Relaxed structures from a DFT study of these cases:
- Al on Ga's site with added H near the interface of amorphous HfO2 on amorphous InGa3Zn2O8
- Al on Ga's site near the interface of amorphous HfO2 on amorphous InGa3Zn2O8

They can include metastable forms and reference structures, such as a clean host or a free molecule. Learned potentials proposed many of the starting structures, and made any amorphous part.

A periodic cell (AlGa29HHf40In10O160Zn20, charge +1), relaxed in HSE06:
261
Lattice="11 0 0 0 11 0 0 0 25.96" pbc="T T T"
O 6.315 8.412 0.007
Ga 0.913 4.852 0.168
O 0.689 1.339 0.381
Ga 1.838 9.368 0.56
O 4.548 5.756 0.732
O 4.321 10.989 0.657
O 10.322 5.846 0.924
O 0.529 8.094 0.852
O 3.472 8.467 0.903
Zn 4.805 1.888 0.997
In 9.801 2.441 1.105
O 7.764 9.961 1.298
Zn 7.341 0.845 1.708
O 1.864 5.508 1.66
O 7.215 5.854 1.709
Zn 7.109 7.968 1.779
In 9.825 9.794 1.837
O 1.076 10.373 1.953
Ga 1.441 1.286 2.142
O 6.257 2.618 2.14
Zn 5.736 4.579 2.08
Ga 4.527 9.775 2.091
O 3.188 2.024 2.189
Ga 0.545 6.768 2.261
O 0.627 3.018 2.392
In 3.497 6.764 2.444
O 9.043 7.77 2.359
O 9.385 0.855 2.47
O 8.942 3.731 2.543
Ga 8.925 5.62 2.539
Zn 2.653 3.841 2.704
O 5.239 8.075 2.861
O 5.805 0.044 2.974
O 1.755 7.847 3.141
O 4.254 4.914 3.374
O 10.626 5.786 3.537
O 3.374 10.164 3.479
Zn 7.59 2.875 3.613
Zn 4.08 1.006 3.707
Ga 1.545 9.651 3.732
Ga 0.183 4.06 3.88
O 10.307 9.63 3.984
O 1.189 0.74 4.085
O 8.223 6.038 4.312
In 10.097 0.777 4.502
In 9.056 7.955 4.503
Ga 6.757 10.634 4.469
O 1.916 4.271 4.565
Ga 5.446 7.87 4.715
O 7.099 8.871 4.691
O 8.028 0.951 4.937
O 3.485 6.901 4.89
O 10.264 2.947 5.017
O 6.637 3.555 5.095
Ga 3.473 5.059 5.16
O 3.702 1.956 5.276
Ga 7.23 5.189 5.548
O 1.622 9.295 5.588
O 5.899 6.42 5.707
O 5.868 0.211 5.977
In 1.92 1.248 6.009
Zn 5.077 2.917 6.148
Ga 2.766 8.02 6.132
O 4.579 8.678 6.36
O 9.721 7.896 6.471
O 10.796 0.314 6.56
Ga 7.423 1.109 6.748
Zn 0.015 9.313 6.677
Ga 10.453 3.389 6.781
O 4.08 4.53 6.847
Ga 4.739 10.369 7.12
O 1.058 2.635 7.298
O 10.527 5.136 7.258
O 7.917 5.191 7.287
O 3.03 0.009 7.391
Zn 5.646 7.196 7.413
O 9.075 2.33 7.543
O 6.291 2.32 7.57
Ga 9.104 6.607 7.625
O 2.053 7.412 7.712
O 8.265 10.764 7.774
Ga 9.876 0.645 8.168
Zn 0.919 5.88 8.236
O 7.37 7.636 8.229
In 7.686 3.595 8.648
O 0.418 9.766 8.653
O 5.741 10.409 8.654
Ga 4.202 4.662 8.777
Ga 7.42 9.405 8.831
O 4.547 6.623 8.91
Ga 2.191 10.329 8.889
Zn 1.78 2.633 9.004
Zn 5.409 1.552 9.196
O 3.759 2.893 9.211
O 10.161 6.809 9.24
Ga 2.838 7.39 9.455
O 6.016 4.585 9.65
O 2.354 5.474 9.587
O 3.448 9.174 9.593
O 1.951 0.775 9.96
O 9.894 0.992 9.99
O 7.168 2.018 10.03
Ga 10.712 8.645 9.981
O 8.93 9.24 10.046
In 6.289 6.617 10.23
O 8.862 4.181 10.418
O 6.393 8.81 10.498
Al 9.529 5.826 10.626
O 1.329 7.833 10.618
O 1.071 3.189 10.7
Ga 4.847 9.918 10.671
O 4.802 0.753 10.846
Ga 8.305 0.946 10.977
Zn 0.495 0.404 11.112
O 8.171 6.771 11.133
In 3.233 2.014 11.277
Ga 1.762 4.851 11.338
Zn 7.048 3.439 11.452
O 10.902 5.402 11.631
Ga 7.962 8.705 11.609
O 3.401 4.029 11.814
O 10.989 9.57 11.82
In 10.223 3.149 11.902
O 5.045 6.638 11.911
O 7.926 10.599 12.161
O 4.493 9.463 12.411
O 8.154 2.089 12.492
Ga 1.048 8.076 12.51
Ga 4.661 5.035 12.613
O 10.751 1.247 12.675
O 2.023 6.326 12.837
O 2.515 0.992 12.919
O 6.165 4.047 12.999
Zn 9.851 10.517 13.114
Zn 5.634 8.1 13.164
O 0.884 3.662 13.304
O 7.551 8.2 13.311
H 8.462 4.814 13.395
O 10.524 7.407 13.443
O 9.303 4.393 13.613
Zn 3.301 10.31 13.564
Hf 0.229 5.524 13.841
Hf 7.224 0.892 14.074
O 2.023 8.656 14.053
Hf 1.21 1.854 14.209
O 4.295 5.223 14.463
Zn 8.909 7.556 14.505
Hf 3.139 6.951 14.701
O 8.755 10.713 14.688
O 5.439 1.91 14.793
O 4.91 7.908 14.96
Hf 5.714 3.924 15.105
O 0.463 0.07 15.222
O 6.111 10.515 15.241
O 10.526 2.452 15.273
O 1.647 5.693 15.313
O 8.034 2.122 15.41
O 3.142 10.632 15.475
O 2.441 2.578 15.588
O 7.311 4.975 15.618
O 10.14 5.739 15.622
Hf 9.17 3.939 15.871
Hf 9.698 0.831 16.073
O 8.016 7.831 16.162
Hf 1.473 9.534 16.166
Hf 4.697 0.619 16.284
Hf 6.193 8.754 16.385
O 2.64 7.701 16.572
O 10.954 8.057 16.693
O 0.117 3.976 17.137
O 5.389 3.953 17.082
Hf 0.711 6.175 17.054
Hf 1.978 3.076 17.396
O 10.111 10.353 17.478
O 5.508 7.202 17.582
O 4.826 9.793 17.568
O 6.097 1.175 17.668
O 8.518 4.274 17.723
Hf 6.881 5.598 17.783
Hf 9.139 8.471 17.788
O 3.604 1.81 17.89
O 9.526 1.839 17.872
O 7.449 9.632 17.936
O 2.175 10.028 17.909
O 2.297 4.988 18.003
Hf 3.66 8.117 18.393
O 1.093 1.634 18.526
O 8.26 6.812 18.699
Hf 5.377 2.805 18.82
Hf 10.118 3.624 18.931
O 10.8 5.751 18.902
O 1.693 7.565 19.035
Hf 10.253 0.435 19.19
Hf 6.61 0.01 19.303
Hf 2.787 0.426 19.341
O 6.171 4.734 19.426
O 10.152 8.406 19.572
O 3.874 6.482 19.673
O 7.037 2.097 19.838
Hf 1.833 5.676 19.931
O 4.756 0.931 19.992
O 3.483 9.448 20.032
O 8.53 10.809 20.113
O 0.891 3.845 20.205
O 0.887 10.742 20.204
O 8.941 4.5 20.299
O 10.011 2.062 20.438
O 4.27 3.434 20.425
Hf 9.49 6.48 20.454
Hf 0.941 8.753 20.57
O 6.27 9.786 20.948
O 2.464 1.577 21.094
Hf 4.78 5.34 21.162
Hf 7.636 3.306 21.328
O 0.438 6.755 21.295
O 8.13 7.691 21.344
Hf 0.673 2.284 21.52
O 2.712 5.59 21.746
Hf 8.212 9.635 21.822
Hf 4.475 9.056 21.854
Hf 4.284 2.013 22.011
O 6.663 4.937 21.99
O 5.355 7.193 22.003
O 10.365 9.446 21.968
O 2.366 8.425 22.083
O 6.281 2.162 22.525
O 9.152 5.707 22.5
O 4.31 10.967 22.524
O 8.753 2.804 22.927
O 4.286 3.973 22.894
Hf 7.278 6.701 22.965
O 0.543 3.474 23.099
Hf 1.705 6.774 23.082
O 0.51 0.94 23.217
O 7.226 8.745 23.466
O 8.764 10.749 23.5
Hf 9.729 4.351 23.847
Hf 10.762 10.158 23.777
O 3.224 1.707 24.01
O 0.437 8.214 23.99
O 4.309 8.922 24.006
Hf 7.149 2.224 24.431
O 3.156 6.36 24.407
O 0.357 5.789 24.488
O 5.835 5.979 24.473
Hf 3.984 10.857 24.557
O 6.138 0.32 24.704
Hf 1.331 2.179 24.671
Hf 4.196 4.493 24.776
O 8.494 6.694 24.752
O 8.079 3.977 25.011
O 1.959 10.308 24.959
Hf 7.561 9.951 25.137
O 5.467 3.017 25.411
Hf 10.251 7.357 25.387
Hf 4.673 7.467 25.368
O 10.727 3.491 25.518
O 2.379 3.829 25.455
O 9.675 9.424 25.503
Zn 7.278 5.521 25.803
O 8.268 1.335 25.899

A periodic cell (AlGa29HHf40In10O160Zn20, charge +1), relaxed in HSE06:
261
Lattice="11 0 0 0 11 0 0 0 25.96" pbc="T T T"
O 6.311 8.411 0.007
Ga 0.91 4.85 0.169
O 0.689 1.341 0.385
Ga 1.834 9.37 0.565
O 4.544 5.755 0.735
O 4.319 10.992 0.659
O 10.319 5.845 0.923
O 0.524 8.097 0.855
O 3.469 8.469 0.906
Zn 4.803 1.889 1.004
In 9.799 2.445 1.109
O 7.761 9.964 1.294
Zn 7.339 0.848 1.708
O 1.861 5.511 1.659
O 7.212 5.856 1.708
Zn 7.105 7.972 1.781
In 9.821 9.797 1.839
O 1.072 10.376 1.957
Ga 1.437 1.29 2.148
O 6.255 2.623 2.142
Zn 5.732 4.583 2.084
Ga 4.523 9.779 2.096
O 3.184 2.028 2.193
Ga 0.541 6.77 2.262
O 0.621 3.022 2.393
In 3.493 6.769 2.448
O 9.038 7.774 2.362
O 9.379 0.859 2.473
O 8.938 3.736 2.547
Ga 8.918 5.625 2.545
Zn 2.65 3.845 2.708
O 5.236 8.081 2.864
O 5.801 0.05 2.976
O 1.75 7.851 3.143
O 4.249 4.922 3.378
O 10.62 5.791 3.538
O 3.368 10.169 3.481
Zn 7.585 2.88 3.618
Zn 4.073 1.009 3.715
Ga 1.538 9.655 3.736
Ga 0.176 4.065 3.881
O 10.301 9.637 3.986
O 1.182 0.749 4.089
O 8.215 6.046 4.314
In 10.09 0.783 4.507
In 9.05 7.963 4.507
Ga 6.75 10.643 4.473
O 1.909 4.28 4.564
Ga 5.439 7.88 4.721
O 7.093 8.88 4.694
O 8.02 0.961 4.942
O 3.481 6.911 4.893
O 10.255 2.957 5.022
O 6.626 3.567 5.094
Ga 3.465 5.069 5.163
O 3.693 1.966 5.279
Ga 7.22 5.2 5.551
O 1.613 9.302 5.591
O 5.896 6.437 5.718
O 5.856 0.222 5.978
In 1.909 1.263 6.014
Ga 2.761 8.03 6.136
Zn 5.068 2.928 6.151
O 4.571 8.691 6.365
O 9.721 7.902 6.472
O 10.789 0.323 6.566
Zn 0.01 9.322 6.686
Ga 7.411 1.117 6.753
Ga 10.438 3.405 6.787
O 4.072 4.542 6.847
Ga 4.727 10.381 7.126
O 1.045 2.651 7.299
O 10.512 5.149 7.28
O 7.908 5.204 7.288
O 3.015 0.019 7.395
Zn 5.649 7.213 7.427
O 9.064 2.34 7.547
O 6.281 2.33 7.572
Ga 9.089 6.625 7.632
O 2.037 7.427 7.713
O 8.257 10.769 7.775
Ga 9.862 0.656 8.17
Zn 0.907 5.897 8.247
O 7.38 7.658 8.232
In 7.674 3.611 8.653
O 0.392 9.783 8.673
O 5.737 10.422 8.653
Ga 4.198 4.681 8.777
Ga 7.407 9.421 8.845
O 4.538 6.644 8.915
Ga 2.174 10.348 8.896
Zn 1.765 2.663 9.007
Zn 5.401 1.573 9.202
O 3.742 2.914 9.211
O 10.138 6.843 9.255
Ga 2.829 7.407 9.452
O 6.002 4.61 9.636
O 2.341 5.495 9.593
O 3.429 9.191 9.591
O 1.919 0.798 9.96
O 9.857 1.003 9.994
O 7.152 2.046 10.041
Ga 10.684 8.655 9.998
O 8.909 9.306 10.102
In 6.288 6.625 10.248
O 8.84 4.219 10.417
O 6.363 8.803 10.489
Al 9.506 5.859 10.646
O 1.312 7.843 10.617
O 1.039 3.219 10.698
Ga 4.835 9.927 10.675
O 4.764 0.756 10.825
Ga 8.274 0.94 10.99
Zn 0.439 0.405 11.078
O 8.161 6.818 11.16
In 3.214 2.022 11.271
Ga 1.745 4.87 11.341
Zn 7.082 3.45 11.466
Ga 7.911 8.793 11.643
O 10.881 5.427 11.652
O 3.38 4.033 11.816
In 10.205 3.151 11.907
O 5.038 6.626 11.925
O 0.008 9.579 11.857
O 7.63 10.676 12.141
O 4.451 9.445 12.402
O 8.247 2.12 12.473
Ga 1.068 8.066 12.506
Ga 4.657 5.016 12.613
O 10.816 1.264 12.676
O 2.018 6.329 12.836
O 2.566 1.022 12.952
O 6.162 4.028 12.997
Zn 5.605 8.098 13.161
O 0.884 3.681 13.316
O 7.517 8.244 13.327
H 8.458 4.813 13.434
Zn 10.241 10.496 13.393
O 10.535 7.435 13.482
O 9.305 4.397 13.637
Zn 3.303 10.318 13.576
Hf 0.211 5.539 13.855
Hf 7.236 0.813 14.013
O 2.033 8.646 14.063
Hf 1.24 1.894 14.198
O 4.296 5.203 14.465
Zn 8.895 7.605 14.483
O 8.776 10.673 14.634
Hf 3.143 6.933 14.701
O 5.453 1.883 14.781
O 4.91 7.894 14.966
Hf 5.714 3.891 15.1
O 0.426 10.984 15.112
O 6.127 10.493 15.234
O 10.558 2.409 15.305
O 1.647 5.69 15.315
O 8.059 2.076 15.383
O 3.131 10.64 15.489
O 2.459 2.588 15.6
O 7.316 4.935 15.618
O 10.145 5.709 15.644
Hf 9.173 3.907 15.876
Hf 9.666 0.818 16.066
O 8.023 7.812 16.158
Hf 1.481 9.503 16.169
Hf 4.716 0.608 16.275
Hf 6.198 8.733 16.384
O 2.647 7.698 16.571
O 10.96 8.035 16.699
O 5.39 3.935 17.082
O 0.124 3.955 17.149
Hf 0.707 6.149 17.059
Hf 1.987 3.064 17.41
O 10.133 10.339 17.453
O 5.516 7.183 17.583
O 4.835 9.776 17.564
O 6.106 1.163 17.665
O 8.523 4.255 17.726
Hf 6.884 5.574 17.78
Hf 9.146 8.452 17.785
O 3.61 1.792 17.892
O 9.52 1.82 17.865
O 7.464 9.625 17.925
O 2.177 10.009 17.911
O 2.3 4.979 18.005
Hf 3.666 8.102 18.396
O 1.096 1.607 18.517
O 8.264 6.795 18.695
Hf 5.38 2.788 18.822
Hf 10.12 3.607 18.936
O 10.802 5.736 18.91
O 1.7 7.554 19.042
Hf 10.265 0.416 19.177
Hf 2.796 0.408 19.339
Hf 6.62 10.998 19.299
O 6.183 4.713 19.428
O 10.154 8.396 19.569
O 3.878 6.465 19.672
O 7.044 2.082 19.838
Hf 1.834 5.663 19.935
O 4.764 0.919 19.99
O 3.497 9.435 20.03
O 8.54 10.793 20.105
O 0.902 3.824 20.199
O 0.893 10.728 20.204
O 8.949 4.486 20.309
O 10.024 2.04 20.428
O 4.274 3.424 20.427
Hf 9.49 6.469 20.458
Hf 0.942 8.741 20.572
O 6.275 9.778 20.944
O 2.469 1.562 21.09
Hf 4.779 5.331 21.167
Hf 7.627 3.301 21.326
O 0.438 6.744 21.298
O 8.131 7.684 21.343
Hf 0.678 2.265 21.518
O 2.713 5.583 21.749
Hf 8.216 9.628 21.819
Hf 4.481 9.05 21.857
Hf 4.284 2.005 22.014
O 6.662 4.934 21.992
O 5.354 7.186 22.004
O 10.367 9.435 21.969
O 2.369 8.418 22.082
O 6.28 2.157 22.526
O 9.151 5.706 22.507
O 4.316 10.961 22.527
O 8.752 2.797 22.919
O 4.286 3.967 22.897
Hf 7.276 6.7 22.969
O 0.546 3.463 23.094
Hf 1.706 6.769 23.085
O 0.512 0.932 23.217
O 7.216 8.745 23.458
O 8.765 10.742 23.498
Hf 9.734 4.338 23.837
Hf 10.762 10.151 23.778
O 3.224 1.702 24.008
O 0.442 8.21 23.994
O 4.306 8.918 24.009
Hf 7.147 2.224 24.433
O 3.155 6.356 24.41
O 0.354 5.784 24.486
O 5.833 5.977 24.475
Hf 3.984 10.852 24.56
O 6.14 0.317 24.707
Hf 1.332 2.174 24.673
Hf 4.195 4.49 24.779
O 8.485 6.713 24.757
O 8.078 3.981 25
O 1.958 10.309 24.963
Hf 7.56 9.945 25.133
O 5.466 3.015 25.412
Hf 10.25 7.354 25.387
Hf 4.67 7.464 25.373
O 10.725 3.488 25.516
O 2.377 3.825 25.455
O 9.674 9.423 25.502
Zn 7.283 5.523 25.803
O 8.268 1.343 25.901

A periodic cell (Ga30Hf40In10O160Zn20), relaxed in r2SCAN:
260
Lattice="11 0 0 0 11 0 0 0 25.96" pbc="T T T"
O 6.27 8.391 0.008
Ga 0.866 4.839 0.181
O 0.638 1.332 0.384
Ga 1.806 9.36 0.55
O 4.514 5.735 0.733
O 4.279 10.983 0.66
O 0.488 8.09 0.842
O 10.274 5.832 0.942
O 3.437 8.45 0.908
Zn 4.774 1.881 0.982
In 9.749 2.43 1.095
O 7.701 9.957 1.309
Zn 7.29 0.846 1.704
O 1.829 5.509 1.666
O 7.178 5.851 1.701
Zn 7.075 7.964 1.777
In 9.793 9.797 1.815
O 1.057 10.371 1.945
Ga 1.414 1.29 2.134
O 6.223 2.613 2.134
Zn 5.707 4.566 2.067
Ga 4.5 9.766 2.089
O 3.166 2.025 2.18
Ga 0.508 6.773 2.263
O 9.017 7.772 2.335
O 0.598 3.032 2.385
O 9.347 0.848 2.466
O 8.903 3.719 2.55
Ga 8.893 5.608 2.522
In 3.469 6.758 2.457
Zn 2.631 3.839 2.697
O 5.23 8.07 2.855
O 5.776 0.05 2.976
O 1.715 7.847 3.153
O 4.242 4.893 3.373
O 3.354 10.157 3.486
Zn 7.553 2.864 3.615
O 10.59 5.798 3.555
Zn 4.063 1.004 3.704
Ga 1.512 9.654 3.732
Ga 0.164 4.07 3.886
O 10.313 9.629 3.976
O 1.179 0.753 4.069
O 8.174 6.039 4.285
In 10.09 0.787 4.498
In 9.061 7.941 4.487
Ga 6.75 10.639 4.462
O 1.899 4.272 4.564
Ga 5.447 7.869 4.71
O 7.101 8.874 4.69
O 8.025 0.961 4.931
O 3.476 6.892 4.874
O 10.24 2.962 5.028
O 6.608 3.544 5.097
Ga 3.472 5.041 5.163
O 3.688 1.97 5.264
Ga 7.217 5.178 5.547
O 1.625 9.312 5.595
O 5.894 6.422 5.717
O 5.87 0.232 5.969
In 1.911 1.238 6.017
Ga 2.761 8.016 6.125
Zn 5.068 2.891 6.171
O 4.578 8.681 6.342
O 9.739 7.894 6.452
O 10.818 0.321 6.552
Zn 0.016 9.312 6.679
Ga 7.456 1.098 6.759
Ga 10.447 3.393 6.798
O 4.08 4.519 6.841
Ga 4.746 10.37 7.11
O 1.061 2.649 7.31
O 10.539 5.141 7.289
O 7.941 5.181 7.27
O 3.039 0.011 7.394
Zn 5.662 7.222 7.413
O 6.316 2.312 7.57
O 9.094 2.307 7.564
Ga 9.123 6.608 7.617
O 2.042 7.422 7.709
O 8.318 10.746 7.776
Ga 9.931 0.624 8.204
O 7.41 7.638 8.228
Zn 0.935 5.872 8.274
O 5.784 10.395 8.612
In 7.697 3.595 8.67
O 0.397 9.815 8.655
Ga 4.212 4.656 8.777
O 4.553 6.646 8.884
Ga 7.452 9.412 8.852
Ga 2.202 10.33 8.896
Zn 1.773 2.654 9.018
O 3.774 2.858 9.145
Zn 5.468 1.524 9.175
O 10.209 6.897 9.205
Ga 2.857 7.383 9.447
O 6.017 4.612 9.586
O 2.374 5.457 9.596
O 3.469 9.17 9.57
O 1.952 0.771 9.967
O 9.917 1.001 10.036
Ga 10.725 8.687 10.011
O 7.183 2.036 10.078
O 8.951 9.326 10.125
In 6.334 6.634 10.187
O 8.873 4.154 10.436
O 6.433 8.825 10.482
O 1.345 7.835 10.597
Ga 9.565 5.866 10.672
Ga 4.873 9.882 10.671
O 4.844 0.704 10.782
O 1.14 3.139 10.759
Ga 8.313 0.92 11.009
Zn 0.496 0.445 11.143
In 3.316 1.995 11.205
O 8.158 6.853 11.183
Ga 1.852 4.804 11.411
Zn 7.219 3.463 11.536
O 3.55 4.025 11.685
O 10.984 5.323 11.685
Ga 7.961 8.797 11.686
O 5.083 6.688 11.862
O 0.091 9.605 11.854
In 10.271 3.142 12.013
O 7.7 10.672 12.209
O 4.523 9.371 12.387
O 8.348 2.098 12.495
Ga 4.74 5.066 12.522
Ga 1.145 8.043 12.491
O 10.976 1.29 12.816
O 2.117 6.324 12.818
O 2.808 0.936 12.923
O 6.248 4.13 12.966
Zn 5.697 8.059 13.19
O 1.29 3.722 13.329
O 10.595 7.41 13.402
O 7.601 8.237 13.38
Zn 10.373 10.406 13.464
Zn 3.463 10.223 13.632
O 9.712 4.196 13.805
Hf 0.253 5.522 13.868
Hf 7.415 0.802 14.08
Hf 1.557 1.939 14.097
O 2.113 8.622 14.057
O 4.306 5.243 14.37
Zn 8.927 7.45 14.535
O 5.726 2.023 14.693
Hf 3.184 6.925 14.706
O 8.925 10.674 14.729
Hf 5.751 4.017 15.034
O 4.923 7.945 14.967
O 0.539 10.803 15.047
O 8.462 2.134 15.331
O 6.127 10.614 15.264
O 1.665 5.671 15.363
O 3.025 2.436 15.493
O 3.309 10.573 15.529
O 7.339 5.063 15.585
O 10.076 5.953 15.611
O 0.387 2.206 15.75
Hf 9.143 4.083 15.805
Hf 9.94 0.85 16.101
Hf 4.604 0.991 16.105
Hf 1.57 9.464 16.149
O 7.953 7.881 16.156
Hf 6.169 8.862 16.422
O 2.703 7.673 16.599
O 10.996 8.113 16.699
O 5.411 3.938 17.017
Hf 1.828 2.994 17.146
O 10.961 4.125 17.057
Hf 0.69 6.211 17.078
O 5.478 7.182 17.545
O 10.123 10.384 17.494
O 5.949 1.204 17.604
O 8.442 4.272 17.716
Hf 9.138 8.494 17.738
Hf 6.853 5.628 17.794
O 9.516 1.834 17.878
O 3.497 1.877 17.886
O 4.945 9.708 17.924
O 7.497 9.701 17.894
O 2.151 10.098 17.89
O 2.189 4.827 18.011
Hf 3.687 8.079 18.431
O 1.043 1.783 18.553
O 8.239 6.847 18.68
Hf 5.279 2.842 18.792
Hf 10.056 3.648 18.898
O 10.753 5.768 18.905
O 1.655 7.515 18.983
Hf 10.068 0.418 19.248
Hf 6.406 10.936 19.21
Hf 2.674 0.501 19.312
O 6.074 4.771 19.409
O 10.136 8.44 19.541
O 3.838 6.457 19.671
O 6.918 2.096 19.787
Hf 1.782 5.622 19.918
O 4.629 0.93 19.985
O 3.254 9.42 20.09
O 8.359 10.806 20.116
O 0.773 10.79 20.176
O 0.73 3.9 20.32
O 8.858 4.528 20.268
O 4.188 3.439 20.425
Hf 9.462 6.503 20.444
O 9.857 2.083 20.454
Hf 0.969 8.772 20.51
O 6.135 9.742 20.921
O 2.364 1.602 21.128
Hf 4.744 5.321 21.17
Hf 7.614 3.25 21.277
O 0.408 6.79 21.267
O 8.052 7.685 21.316
Hf 0.558 2.285 21.523
O 2.66 5.587 21.743
Hf 8.095 9.629 21.803
Hf 4.369 9.042 21.86
O 10.263 9.466 21.929
Hf 4.213 2.005 21.991
O 6.641 4.899 21.973
O 5.291 7.176 22.012
O 2.281 8.436 22.147
O 6.229 2.134 22.497
O 9.137 5.722 22.485
O 4.232 10.959 22.518
O 8.71 2.796 22.924
O 4.244 3.966 22.895
Hf 7.232 6.676 22.946
O 0.485 3.468 23.121
Hf 1.63 6.758 23.072
O 0.426 0.928 23.226
O 7.168 8.714 23.475
O 8.661 10.759 23.484
Hf 10.656 10.146 23.735
Hf 9.668 4.359 23.85
O 3.172 1.71 24.015
O 0.332 8.201 23.968
O 4.266 8.917 24.013
Hf 7.108 2.2 24.399
O 3.096 6.35 24.405
O 0.306 5.784 24.506
O 5.787 5.958 24.461
Hf 3.926 10.857 24.554
O 6.072 0.31 24.692
Hf 1.274 2.165 24.663
O 8.447 6.638 24.744
Hf 4.141 4.473 24.779
O 8.022 3.95 25.02
O 1.92 10.299 24.951
Hf 7.49 9.944 25.14
O 5.426 2.999 25.399
Hf 4.624 7.449 25.354
Hf 10.186 7.351 25.389
O 10.67 3.488 25.519
O 2.329 3.814 25.469
O 9.596 9.416 25.494
Zn 7.205 5.493 25.8
O 8.214 1.301 25.886
